Relaxed crystal structures

TaPt3 (P63/mmc), relaxed in r2SCAN:
{"group": "P6_3/mmc", "cell": {"a": 5.562, "c": 4.658}, "sites": [["Ta", "2c", "1/3", "2/3", 0.25], ["Pt", "6h", 0.8312, 0.6624, 0.25]]}

LiHg3 (P63/mmc), relaxed in PBEsol:
{"group": "P6_3/mmc", "cell": {"a": 6.233, "c": 4.798}, "sites": [["Li", "2c", "1/3", "2/3", 0.25], ["Hg", "6h", 0.8291, 0.6582, 0.25]]}
